Relaxed point defects in Nb2V2C3 (C2/m)

Each is one defect in a periodic cell, named by the atoms that it adds and removes. Nearby atoms may have rearranged, and its site needn't be the most stable one. Unless it was free, the lattice is the bulk crystal's, which may come from another functional.

One interstitial S atom (C30Nb20SV20), relaxed in r2SCAN with the lattice free:
71
Lattice="-3.7525 -7.7068 -5.1208 3.7524 -7.7069 5.1207 -10.3635 0 -0.09" pbc="T T T"
Nb -10.38 -7.683 -4.437
C -11.888 -9.229 -3.876
C -6.712 -7.691 -3.862
C -11.887 -6.13 -3.876
V -7.931 -9.229 -3.381
V -2.75 -7.717 -3.317
V -7.89 -6.157 -3.347
S -4.464 -9.229 -2.575
V -11.4 -12.301 -1.893
V -11.36 -9.229 -1.858
V -11.4 -6.157 -1.893
V -11.405 -3.07 -1.946
V -6.177 -10.742 -1.833
V -6.177 -7.717 -1.833
V -6.179 -4.604 -1.81
C -7.403 -12.329 -1.364
C -7.402 -9.229 -1.363
C -7.403 -6.13 -1.364
C -2.26 -4.612 -1.359
C -2.215 -10.768 -1.288
C -2.215 -7.691 -1.288
C -7.413 -3.073 -1.324
Nb -8.942 -13.856 -0.761
Nb -8.91 -10.776 -0.803
Nb -8.91 -7.683 -0.803
Nb -8.942 -4.603 -0.761
Nb -3.793 -3.077 -0.753
Nb -8.95 -1.523 -0.795
Nb -3.742 -12.309 -0.65
Nb -3.742 -6.15 -0.65
Nb -3.667 -9.229 -0.43
C -10.356 -12.317 -0.113
C -10.361 -9.229 -0.125
C -10.356 -6.142 -0.113
C -10.375 -3.07 -0.144
C -5.182 -13.849 -0.006
C -5.163 -10.777 0.025
C -5.163 -7.682 0.025
C -5.182 -4.61 -0.006
C -5.177 -1.523 0.006
Nb -1.508 -1.523 0.401
Nb -1.433 -13.857 0.621
Nb -6.596 -12.31 0.642
Nb -6.596 -6.149 0.642
Nb -1.433 -4.602 0.621
Nb -1.381 -10.784 0.724
Nb -6.588 -9.229 0.676
Nb -1.381 -7.675 0.724
Nb -6.628 -3.069 0.684
C -8.125 -10.78 1.205
C -8.125 -7.679 1.205
C -8.135 -4.622 1.245
C -2.914 -12.319 1.33
C -2.914 -6.14 1.33
C -2.959 -3.061 1.258
C -2.833 -9.229 1.48
V 1.016 -9.229 1.726
V 1.004 -12.311 1.781
V -4.133 -10.777 1.827
V -4.133 -7.682 1.827
V 1.004 -6.148 1.781
V -4.138 -4.595 1.774
V 1.002 -3.035 1.804
V -7.653 -7.682 3.174
V -2.426 -6.148 3.31
V -2.438 -9.229 3.366
C 1.41 -9.229 3.612
C -3.661 -7.679 3.797
C 1.492 -6.14 3.762
Nb -0.041 -7.675 4.368
C -6.623 -7.682 4.976
